Relaxed structures from a DFT study of rutile TiO2; (111) film strained 25% of the way to the lattice of WO2

They can include metastable forms, forms that only their symmetry keeps from distorting, and reference structures, such as a clean host or a free molecule. Many lattices were held, and may come from another functional. Learned potentials proposed many of the starting structures, and made any amorphous part.

A crystal, started in the rutile structure (TiO2), relaxed in PBEsol while clamped as a (111) film:
{"group": "C2/c", "cell": {"a": 13.369, "b": 6.601, "c": 6.498, "beta": 118.69}, "sites": [["O", "8f", 0.0004, 0.2505, 0.0554], ["O", "8f", 0.1251, 0.4442, 0.8751], ["O", "8f", 0.1256, 0.0551, 0.8756], ["O", "8f", 0.2496, 0.2502, 0.6947], ["Ti", "4c", 0.25, 0.25, 0], ["Ti", "4e", 0, 0.2294, 0.75], ["Ti", "8f", 0.125, 0.2674, 0.3751]]}

A crystal, started in the rutile structure (TiO2), relaxed in r2SCAN+rVV10 while clamped as a (111) film:
{"group": "C2/c", "cell": {"a": 13.404, "b": 6.59, "c": 6.489, "beta": 118.6}, "sites": [["O", "8f", 0.0003, 0.2506, 0.0552], ["O", "8f", 0.1252, 0.4445, 0.8752], ["O", "8f", 0.1254, 0.0548, 0.8753], ["O", "8f", 0.2497, 0.2501, 0.6949], ["Ti", "4c", 0.25, 0.25, 0], ["Ti", "4e", 0, 0.2313, 0.75], ["Ti", "8f", 0.125, 0.2653, 0.3751]]}

A crystal, started in the rutile structure (TiO2), relaxed in LDA while clamped as a (111) film:
{"group": "C2/c", "cell": {"a": 13.26, "b": 6.546, "c": 6.448, "beta": 118.67}, "sites": [["O", "8f", 0.0004, 0.2501, 0.055], ["O", "8f", 0.1248, 0.4446, 0.8748], ["O", "8f", 0.1256, 0.054, 0.8756], ["O", "8f", 0.2496, 0.2502, 0.6951], ["Ti", "4c", 0.25, 0.25, 0], ["Ti", "4e", 0, 0.2336, 0.75], ["Ti", "8f", 0.125, 0.2633, 0.375]]}
